Relaxed structures from a DFT study of Ta on Al's site at the superlattice intrinsic stacking fault on (111) in Al3Sc (Pm-3m)

They can include metastable forms and reference structures, such as a clean host or a free molecule. Learned potentials proposed many of the starting structures, and made any amorphous part.

A guest at one site (Al89Sc30Ta), relaxed in r2SCAN:
120
Lattice="8.6692 -5.0052 0 0 10.0104 0 -2.8897 -1.6684 23.5511" pbc="T T T"
Sc 5.776 -3.33 1.209
Al 1.441 -0.827 1.21
Al 4.331 -0.827 1.209
Al 7.221 -0.826 1.214
Al -0.003 1.675 1.213
Sc 2.887 1.674 1.21
Al 5.776 1.674 1.213
Al 1.442 4.178 1.212
Al 4.331 4.178 1.212
Al 7.222 4.179 1.211
Sc -0.004 6.681 1.21
Al 2.887 6.682 1.21
Al 7.223 -4.165 3.569
Sc 2.888 -1.662 3.563
Al 5.778 -1.663 3.569
Al 1.443 0.84 3.569
Al 4.334 0.84 3.567
Al 7.222 0.841 3.568
Sc -0.001 3.343 3.568
Al 2.888 3.343 3.57
Sc 5.779 3.341 3.567
Al 1.443 5.846 3.568
Al 4.334 5.845 3.569
Al -0.001 8.35 3.569
Al 4.337 -2.498 5.92
Al 7.225 -2.497 5.926
Sc -0.006 0.01 5.942
Al 2.89 0.003 5.921
Sc 5.785 0.009 5.936
Al 1.442 2.507 5.93
Al 4.339 2.509 5.926
Al 7.225 2.512 5.93
Al 0.002 5.009 5.927
Sc 2.888 5.005 5.937
Al 5.78 5.009 5.927
Al 1.448 7.516 5.92
Sc 5.78 -3.329 8.28
Al 1.445 -0.825 8.258
Al 4.347 -0.828 8.257
Al 7.24 -0.831 8.288
Al 0.003 1.663 8.313
Sc 2.897 1.663 8.283
Al 5.793 1.692 8.289
Al 1.438 4.161 8.292
Al 4.349 4.166 8.288
Al 7.236 4.181 8.315
Sc 0.018 6.683 8.281
Al 2.898 6.672 8.255
Al 7.303 -4.21 10.644
Sc 2.928 -1.685 10.552
Al 5.791 -1.587 10.634
Al 4.411 0.796 10.613
Al 7.155 0.81 10.615
Al 2.883 3.421 10.613
Al 1.522 5.803 10.613
Al 4.277 5.799 10.635
Al 1.412 0.775 10.674
Sc -0.002 3.349 10.674
Sc 5.776 3.344 10.674
Al 0.04 8.413 10.672
Al 2.88 -3.33 12.975
Sc 5.811 -3.348 12.955
Ta 1.529 -0.872 12.963
Al -1.255 -0.786 12.98
Al 4.329 -0.818 12.974
Al 0.059 1.493 12.98
Al 5.772 1.575 12.981
Sc 2.917 1.735 12.958
Al -1.552 4.21 12.982
Al 1.528 4.235 12.981
Al 4.253 4.256 12.982
Sc -0.038 6.628 12.959
Al 4.351 -4.169 15.319
Al 5.789 -1.676 15.323
Al 0.032 -1.636 15.272
Al -1.438 0.837 15.324
Al 1.438 0.799 15.27
Al 4.323 0.844 15.332
Sc -0.007 3.345 15.305
Al 2.88 3.329 15.341
Sc 5.773 3.345 15.305
Al 1.435 5.848 15.333
Al -1.437 5.859 15.339
Sc 2.926 -1.686 15.414
Al 5.777 -4.995 17.683
Al 1.421 -2.496 17.696
Al 4.344 -2.502 17.711
Sc -0.008 0.011 17.689
Al 2.877 0.026 17.696
Sc 5.772 0.012 17.669
Al -1.449 2.509 17.684
Al 1.441 2.504 17.675
Al 4.331 2.517 17.686
Al -0.009 5.008 17.686
Sc 2.882 5.014 17.67
Al -1.443 7.519 17.675
Al 2.884 -3.331 20.045
Al -1.449 -0.826 20.048
Al 1.438 -0.825 20.048
Al 4.333 -0.823 20.046
Al -0.004 1.677 20.046
Sc 2.883 1.68 20.047
Al 5.774 1.677 20.04
Al -1.449 4.179 20.041
Al 1.439 4.181 20.041
Al 4.331 4.181 20.042
Sc -0.009 6.682 20.047
Sc 5.779 -3.329 20.056
Al 4.33 -4.164 22.405
Al -0.004 -1.659 22.402
Sc 2.888 -1.66 22.404
Al 5.777 -1.659 22.405
Al -1.446 0.842 22.405
Al 1.44 0.843 22.403
Al 4.333 0.842 22.402
Sc -0.003 3.346 22.404
Al 2.886 3.346 22.402
Sc 5.776 3.345 22.405
Al -1.449 5.848 22.402
Al 1.442 5.847 22.401

A guest at one site (Al89Sc30Ta), relaxed in r2SCAN:
120
Lattice="8.6692 -5.0052 0 0 10.0104 0 -2.8897 -1.6684 23.5511" pbc="T T T"
Sc 5.778 -3.33 1.218
Al 1.443 -0.827 1.214
Al 4.331 -0.828 1.212
Al 7.223 -0.828 1.213
Al -0.001 1.675 1.213
Sc 2.888 1.676 1.216
Al 5.777 1.676 1.213
Al 1.443 4.178 1.214
Al 4.332 4.178 1.214
Al 7.222 4.178 1.212
Sc -0.002 6.68 1.216
Al 2.888 6.68 1.215
Al 7.225 -4.167 3.575
Sc 2.889 -1.662 3.57
Al 5.779 -1.661 3.574
Al 1.444 0.84 3.573
Al 4.335 0.839 3.574
Al 7.224 0.84 3.574
Sc 0 3.342 3.57
Al 2.887 3.344 3.574
Sc 5.779 3.342 3.57
Al 1.446 5.845 3.576
Al 4.333 5.846 3.575
Al -0.001 8.348 3.576
Al 4.332 -2.495 5.932
Al 7.227 -2.495 5.934
Sc -0.001 0.004 5.945
Al 2.891 0.002 5.932
Sc 5.781 0.004 5.945
Al 1.442 2.51 5.933
Al 4.338 2.509 5.932
Al 7.224 2.508 5.932
Al 0.001 5.009 5.934
Sc 2.892 5.011 5.946
Al 5.781 5.009 5.934
Al 1.447 7.513 5.931
Sc 5.782 -3.325 8.299
Al 1.453 -0.836 8.282
Al 4.337 -0.83 8.289
Al 7.234 -0.831 8.292
Al 0.001 1.683 8.286
Sc 2.892 1.676 8.294
Al 5.785 1.677 8.289
Al 1.439 4.175 8.288
Al 4.347 4.178 8.284
Al 7.22 4.174 8.29
Sc 0 6.678 8.295
Al 2.891 6.689 8.285
Al 7.305 -4.213 10.631
Sc 2.897 -1.66 10.64
Al 1.374 0.792 10.615
Al 4.416 0.796 10.607
Sc 5.782 3.342 10.643
Al 2.895 3.432 10.615
Al 1.525 5.803 10.631
Al 4.272 5.804 10.626
Al 0.006 8.423 10.625
Al 5.785 -1.572 10.654
Al 7.151 0.794 10.656
Sc 0.012 3.337 10.65
Sc 5.8 -3.357 12.949
Sc 2.88 1.681 12.899
Al 2.913 -3.417 12.963
Al -1.357 -0.803 12.963
Al 1.389 -0.786 12.967
Al 4.386 -0.787 13.005
Al 0.011 1.589 12.991
Al 5.772 1.609 13.005
Al -1.504 4.213 13.002
Al 1.524 4.212 12.99
Al 4.271 4.208 12.967
Sc 0.032 6.677 12.953
Al 4.35 -4.167 15.319
Al 0.008 -1.677 15.323
Sc 2.866 -1.722 15.316
Al 5.766 -1.629 15.313
Ta 4.364 0.821 15.276
Al -1.434 0.858 15.324
Al 1.538 0.851 15.334
Sc 0.009 3.335 15.32
Al 2.926 3.254 15.335
Sc 5.819 3.389 15.314
Al -1.483 5.839 15.312
Al 1.433 5.823 15.326
Al 2.919 0.044 17.614
Al 4.317 2.462 17.615
Al 5.772 -5.008 17.693
Al 1.448 -2.487 17.695
Al 4.338 -2.497 17.683
Sc -0.01 0.004 17.67
Sc 5.811 -0.013 17.717
Al -1.442 2.5 17.675
Al 1.454 2.503 17.677
Al 0.009 5.012 17.675
Sc 2.886 5.021 17.669
Al -1.445 7.51 17.684
Al 2.885 -3.333 20.048
Sc 5.773 -3.332 20.045
Al -1.446 -0.823 20.047
Al 1.447 -0.821 20.034
Al 4.321 -0.823 20.042
Al -0.003 1.674 20.042
Al 5.769 1.682 20.042
Al 1.444 4.18 20.044
Al 4.33 4.173 20.034
Sc -0.002 6.686 20.046
Sc 2.883 1.68 20.052
Al -1.441 4.175 20.054
Al 4.332 -4.162 22.404
Al -0.003 -1.657 22.401
Sc 2.885 -1.658 22.403
Al 5.776 -1.662 22.404
Al -1.446 0.841 22.403
Al 1.442 0.843 22.407
Al 4.329 0.845 22.406
Sc -0.002 3.345 22.407
Al 2.887 3.346 22.406
Sc 5.775 3.346 22.402
Al -1.446 5.849 22.405
Al 1.445 5.846 22.403

A guest at one site (Al89Sc30Ta), relaxed in r2SCAN:
120
Lattice="8.6692 -5.0052 0 0 10.0104 0 -2.8897 -1.6684 23.5511" pbc="T T T"
Sc 5.77 -3.325 1.214
Al 1.439 -0.825 1.214
Al 4.326 -0.823 1.212
Al 7.218 -0.825 1.215
Al -0.008 1.68 1.214
Sc 2.879 1.68 1.214
Al 5.772 1.677 1.213
Al 1.436 4.182 1.218
Al 4.324 4.183 1.219
Al 7.22 4.183 1.213
Sc -0.007 6.684 1.221
Al 2.882 6.685 1.219
Al 7.223 -4.165 3.575
Sc 2.887 -1.661 3.576
Al 5.777 -1.659 3.573
Al 1.441 0.841 3.573
Al 4.333 0.841 3.575
Al 7.221 0.841 3.576
Sc -0.003 3.345 3.576
Al 2.886 3.348 3.574
Sc 5.777 3.344 3.571
Al 1.443 5.847 3.577
Al 4.33 5.846 3.573
Al -0.002 8.352 3.577
Al 4.335 -2.498 5.933
Al 7.229 -2.496 5.933
Sc 0.003 0.005 5.947
Al 2.893 0.002 5.933
Sc 5.782 0.003 5.947
Al 1.445 2.509 5.934
Al 4.339 2.509 5.932
Al 7.225 2.51 5.934
Al 0.001 5.008 5.935
Sc 2.892 5.009 5.946
Al 5.781 5.005 5.933
Al 1.45 7.515 5.934
Sc 5.787 -3.333 8.292
Al 1.459 -0.835 8.285
Al 4.335 -0.834 8.289
Al 7.241 -0.836 8.289
Al 0.008 1.678 8.289
Sc 2.898 1.672 8.291
Al 5.787 1.68 8.286
Al 1.447 4.169 8.292
Al 4.35 4.17 8.285
Al 7.224 4.169 8.287
Sc 0.009 6.677 8.293
Al 2.898 6.684 8.287
Al 7.305 -4.214 10.628
Al 5.791 -1.588 10.63
Al 1.384 0.791 10.631
Al 4.419 0.792 10.625
Al 7.165 0.793 10.63
Sc 5.79 3.335 10.648
Al 2.903 3.423 10.631
Al 1.53 5.799 10.629
Al 4.279 5.799 10.625
Al 0.011 8.422 10.624
Sc 2.901 -1.666 10.65
Sc 0.014 3.336 10.658
Sc 2.913 1.661 12.938
Al 2.908 -3.422 12.965
Sc 5.798 -3.341 12.955
Al -1.357 -0.798 12.964
Al 1.386 -0.789 12.981
Al 4.422 -0.799 12.977
Al 0.025 1.575 12.978
Al 5.799 1.584 12.978
Al -1.507 4.214 12.97
Al 1.543 4.205 12.977
Al 4.273 4.209 12.98
Sc 0.019 6.668 12.953
Al 4.349 -4.182 15.302
Al 0.021 -1.666 15.302
Sc 2.905 -1.684 15.303
Al 5.783 -1.678 15.332
Al -1.436 0.84 15.319
Al 4.334 0.838 15.321
Sc 5.804 3.337 15.304
Sc -0.016 3.351 15.267
Al -1.43 5.85 15.33
Al 1.448 5.838 15.319
Al 1.481 0.879 15.376
Al 2.875 3.29 15.377
Al 5.783 -4.998 17.675
Al 1.445 -2.501 17.675
Al 4.349 -2.481 17.678
Sc -0.027 -0.048 17.66
Sc 5.781 0.005 17.667
Al 2.869 0.066 17.66
Al -1.37 2.517 17.697
Ta 1.449 2.505 17.685
Al 4.271 2.497 17.66
Al 0.03 4.943 17.696
Sc 2.922 5.061 17.66
Al -1.451 7.492 17.678
Al 1.438 -0.817 20.039
Al 4.333 -0.833 20.03
Al 0.015 1.713 19.984
Al 5.783 1.679 20.03
Al 1.419 4.143 19.984
Al -1.443 4.176 20.036
Al 4.321 4.179 20.039
Sc -0.012 6.699 20.049
Al 2.872 -3.339 20.052
Sc 5.757 -3.329 20.05
Al -1.447 -0.809 20.051
Sc 2.917 1.659 20.092
Al 4.325 -4.155 22.41
Al -0.012 -1.657 22.41
Sc 2.877 -1.656 22.4
Al 5.769 -1.655 22.404
Al -1.447 0.85 22.395
Al 4.334 0.843 22.419
Al 1.423 0.85 22.406
Sc -0.017 3.354 22.417
Al 2.871 3.358 22.405
Sc 5.77 3.354 22.399
Al 1.436 5.844 22.395
Al -1.455 5.853 22.406

A guest at one site (Al89Sc30Ta), relaxed in r2SCAN:
120
Lattice="8.6692 -5.0052 0 0 10.0104 0 -2.8897 -1.6684 23.5511" pbc="T T T"
Sc 5.763 -3.326 1.214
Al 1.441 -0.819 1.208
Al 4.311 -0.819 1.216
Al 7.221 -0.827 1.229
Al -0.013 1.681 1.214
Sc 2.873 1.685 1.227
Al 5.76 1.689 1.216
Al 1.432 4.184 1.215
Al 4.324 4.175 1.207
Al 7.214 4.185 1.22
Sc -0.013 6.689 1.214
Al 2.876 6.684 1.222
Al 7.219 -4.163 3.576
Sc 2.879 -1.657 3.573
Al 5.771 -1.658 3.576
Al 1.434 0.844 3.578
Al 4.325 0.845 3.58
Al 7.218 0.845 3.576
Sc -0.008 3.346 3.579
Al 2.881 3.349 3.58
Sc 5.769 3.348 3.573
Al 1.439 5.847 3.577
Al 4.324 5.848 3.574
Al -0.01 8.355 3.574
Al 4.33 -2.495 5.936
Al 7.223 -2.494 5.936
Sc -0.003 0.007 5.95
Al 2.886 0.008 5.935
Sc 5.777 0.007 5.95
Al 1.44 2.511 5.937
Al 4.334 2.512 5.934
Al 7.22 2.511 5.936
Al -0.003 5.01 5.937
Al 5.776 5.01 5.934
Al 1.441 7.515 5.933
Sc 2.886 5.013 5.953
Sc 5.783 -3.331 8.294
Al 1.455 -0.832 8.288
Al 4.331 -0.833 8.289
Al 7.235 -0.831 8.289
Al 0.002 1.682 8.289
Sc 2.894 1.674 8.295
Al 5.784 1.682 8.289
Al 1.439 4.172 8.291
Al 4.344 4.172 8.288
Al 7.22 4.173 8.29
Sc 0.004 6.679 8.295
Al 2.894 6.687 8.287
Al 7.303 -4.21 10.625
Sc 2.899 -1.667 10.647
Al 5.786 -1.581 10.628
Al 1.383 0.795 10.629
Al 4.415 0.796 10.629
Al 7.162 0.796 10.631
Al 2.897 3.421 10.631
Al 1.523 5.8 10.628
Al 4.27 5.801 10.629
Al 0.007 8.426 10.629
Sc 0.009 3.339 10.652
Sc 5.789 3.341 10.651
Sc 5.792 -3.339 12.945
Al 2.904 -3.421 12.972
Al -1.361 -0.795 12.975
Al 1.39 -0.795 12.971
Al 4.418 -0.794 12.972
Al 0.013 1.583 12.976
Al 5.792 1.588 12.979
Sc 2.904 1.667 12.954
Al -1.502 4.212 12.978
Al 1.528 4.21 12.978
Al 4.277 4.21 12.977
Sc 0.014 6.672 12.955
Al 4.359 -4.171 15.315
Al 0.023 -1.686 15.319
Sc 2.91 -1.677 15.298
Al 5.797 -1.682 15.318
Al -1.442 0.837 15.304
Al 1.477 0.83 15.317
Al 4.334 0.83 15.327
Sc 0.02 3.333 15.315
Al 2.907 3.327 15.313
Sc 5.797 3.327 15.316
Al -1.421 5.838 15.312
Al 1.452 5.849 15.327
Sc -0.019 0.019 17.616
Al 5.785 -5.003 17.684
Al 1.477 -2.465 17.734
Al 4.339 -2.499 17.677
Al 2.881 -0.035 17.732
Sc 5.809 0.002 17.655
Al -1.438 2.508 17.686
Al 1.459 2.496 17.675
Al 4.343 2.487 17.664
Al 0.024 5.018 17.663
Sc 2.909 4.99 17.656
Al -1.424 7.51 17.676
Al 2.867 -3.268 20.019
Sc 5.783 -3.331 20.042
Ta 1.449 -0.831 20.037
Al 4.268 -0.838 20.019
Sc 2.924 1.727 20.041
Al 5.783 1.67 20.038
Al -1.457 4.158 20.038
Al 1.45 4.177 20.039
Al 4.347 4.198 20.037
Sc -0.027 6.625 20.044
Al -1.369 -0.819 20.058
Al 0.03 1.606 20.056
Al 0.015 -1.622 22.345
Al 1.419 0.807 22.344
Al 4.332 -4.168 22.394
Sc 2.913 -1.676 22.449
Al 5.781 -1.657 22.393
Al -1.445 0.841 22.402
Al 4.325 0.841 22.403
Al 2.873 3.339 22.416
Sc 5.758 3.345 22.407
Sc -0.011 3.363 22.408
Al -1.45 5.863 22.417
Al 1.44 5.854 22.404

A guest at one site (Al89Sc30Ta), relaxed in r2SCAN:
120
Lattice="8.6692 -5.0052 0 0 10.0104 0 -2.8897 -1.6684 23.5511" pbc="T T T"
Sc 5.768 -3.311 1.22
Al 1.435 -0.828 1.214
Al 4.331 -0.81 1.227
Al 7.219 -0.82 1.215
Al -0.017 1.667 1.228
Sc 2.868 1.674 1.22
Al 5.796 1.715 1.156
Al 7.196 4.141 1.153
Al 1.443 4.172 1.203
Al 4.336 4.176 1.211
Al 2.893 6.684 1.205
Sc 0.026 6.663 1.26
Al 7.217 -4.168 3.569
Sc 2.879 -1.652 3.571
Al 5.767 -1.655 3.583
Al 1.434 0.847 3.582
Al 4.333 0.849 3.57
Al 7.202 0.849 3.577
Sc -0.014 3.347 3.571
Al 2.878 3.351 3.576
Sc 5.763 3.354 3.587
Al 1.444 5.846 3.591
Al 4.323 5.853 3.577
Al -0.018 8.365 3.578
Al 4.327 -2.492 5.937
Al 7.219 -2.492 5.935
Sc -0.01 0.011 5.949
Al 2.882 0.009 5.936
Sc 5.771 0.012 5.949
Al 1.437 2.513 5.937
Al 4.329 2.514 5.94
Al 7.213 2.516 5.941
Al -0.006 5.012 5.935
Al 5.772 5.013 5.942
Al 1.443 7.522 5.936
Sc 2.884 5.015 5.955
Sc 5.779 -3.328 8.301
Al 1.451 -0.83 8.289
Al 4.324 -0.831 8.291
Al 7.231 -0.83 8.289
Al -0.001 1.684 8.288
Sc 2.89 1.676 8.302
Al 5.779 1.687 8.29
Al 1.436 4.174 8.292
Al 4.341 4.177 8.292
Al 7.214 4.175 8.291
Sc 0.001 6.682 8.295
Al 2.889 6.69 8.29
Al 7.301 -4.21 10.629
Al 5.783 -1.579 10.63
Al 1.376 0.798 10.632
Al 4.409 0.797 10.632
Al 7.156 0.797 10.631
Al 2.891 3.425 10.632
Al 1.518 5.804 10.631
Al 4.264 5.803 10.631
Al 0.002 8.429 10.631
Sc 2.893 -1.664 10.652
Sc 0.003 3.341 10.652
Sc 5.783 3.341 10.655
Al 2.897 -3.415 12.98
Sc 5.786 -3.336 12.95
Al -1.367 -0.792 12.978
Al 1.382 -0.792 12.979
Al 4.412 -0.794 12.978
Al 0.009 1.587 12.978
Al 5.787 1.586 12.978
Sc 2.896 1.67 12.955
Al -1.508 4.213 12.976
Al 1.522 4.215 12.977
Al 4.27 4.215 12.979
Sc 0.006 6.676 12.952
Al 4.355 -4.167 15.319
Al 0.012 -1.679 15.322
Sc 2.903 -1.672 15.316
Al 5.79 -1.68 15.316
Al -1.442 0.837 15.319
Al 1.461 0.836 15.318
Al 4.341 0.835 15.315
Sc 0.009 3.335 15.307
Al 2.9 3.328 15.32
Sc 5.793 3.333 15.313
Al -1.425 5.843 15.314
Al 1.448 5.842 15.319
Sc 5.8 -0.007 17.648
Al 5.796 -5.004 17.668
Al 1.458 -2.508 17.669
Al 4.35 -2.498 17.682
Sc 0.016 -0.007 17.663
Al 2.913 -0.011 17.673
Al -1.432 2.497 17.674
Al 1.454 2.503 17.66
Al 4.361 2.497 17.674
Al 0.017 5.005 17.674
Sc 2.909 5.005 17.662
Al -1.437 7.501 17.682
Sc 5.796 -3.351 20.033
Al 2.913 -3.327 20.022
Al -1.435 -0.848 20.022
Al 1.459 -0.829 20.035
Al 0.003 1.665 20.045
Sc 2.869 1.688 19.993
Al -1.444 4.177 20.039
Al 1.453 4.18 20.046
Al 4.344 4.168 20.034
Sc 0.027 6.677 20.032
Al 4.364 -0.796 20.094
Al 5.769 1.636 20.092
Al 4.338 -4.166 22.401
Al 0.003 -1.663 22.399
Sc 2.864 -1.715 22.4
Al 5.757 -1.6 22.381
Al 1.52 0.85 22.421
Ta 4.338 0.838 22.399
Al -1.429 0.857 22.399
Sc 0.004 3.342 22.4
Al 2.918 3.277 22.42
Sc 5.813 3.393 22.398
Al -1.511 5.836 22.382
Al 1.438 5.826 22.399
